Relaxed structures from a DFT study of gaseous HfCp(OMe)2; name: (cyclopentadienyl)dimethoxohafnium

They can include metastable forms and fragments. An ion may have rearranged or come apart. Learned potentials proposed many of the starting structures.

The neutral form of HfCp(OMe)2 (7 C, 11 H, 1 Hf and 2 O atoms, doublet), relaxed in ωB97X-D3(BJ):
21
pbc="F F F"
Hf 0.219 0.079 0.101
C -1.967 0.776 -0.854
C -2.23 0.273 0.449
C -1.932 -1.117 0.458
C -1.534 -1.48 -0.86
C -1.556 -0.322 -1.663
H -2.112 1.802 -1.192
H -2.561 0.861 1.306
H -2.044 -1.796 1.304
H -1.23 -2.477 -1.181
H -1.271 -0.266 -2.715
C 2.651 -1.162 -1.78
O 1.719 -0.587 -0.919
H 2.151 -1.722 -2.591
H 3.307 -1.863 -1.234
H 3.288 -0.387 -2.241
C 1.029 1.901 2.757
O 0.732 1.133 1.633
H 1.588 1.306 3.501
H 0.106 2.273 3.238
H 1.648 2.774 2.483

The cation of HfCp(OMe)2 (7 C, 11 H, 1 Hf and 2 O atoms, charge +1, singlet), relaxed in ωB97X-D3(BJ):
21
pbc="F F F"
Hf 0.201 0.063 0.036
C -1.988 0.783 -0.815
C -2.227 0.288 0.495
C -1.912 -1.096 0.499
C -1.535 -1.471 -0.829
C -1.581 -0.313 -1.638
H -2.149 1.811 -1.15
H -2.56 0.874 1.352
H -2.003 -1.77 1.354
H -1.261 -2.474 -1.159
H -1.351 -0.265 -2.704
C 2.704 -1.151 -1.745
O 1.661 -0.604 -0.955
H 2.278 -1.754 -2.562
H 3.345 -1.786 -1.116
H 3.309 -0.336 -2.168
C 1.025 1.875 2.672
O 0.72 1.096 1.527
H 1.62 1.273 3.375
H 0.095 2.199 3.163
H 1.608 2.757 2.37

The anion of HfCp(OMe)2 (7 C, 11 H, 1 Hf and 2 O atoms, charge -1, singlet), relaxed in ωB97X-D3(BJ):
21
pbc="F F F"
Hf 0.169 0.217 0.233
C -2.271 0.073 0.203
C -1.814 -1.261 0.454
C -1.243 -1.733 -0.765
C -1.292 -0.704 -1.718
C -1.895 0.446 -1.127
H -2.741 0.731 0.937
H -1.986 -1.853 1.35
H -0.761 -2.703 -0.899
H -0.856 -0.741 -2.718
H -2.136 1.375 -1.64
C 2.567 -1.217 -1.469
O 1.823 -0.459 -0.592
H 3.176 -0.579 -2.142
H 1.927 -1.856 -2.116
H 3.265 -1.893 -0.932
C 0.823 2.451 2.609
O 0.425 1.548 1.648
H 1.916 2.402 2.793
H 0.319 2.261 3.58
H 0.586 3.494 2.31
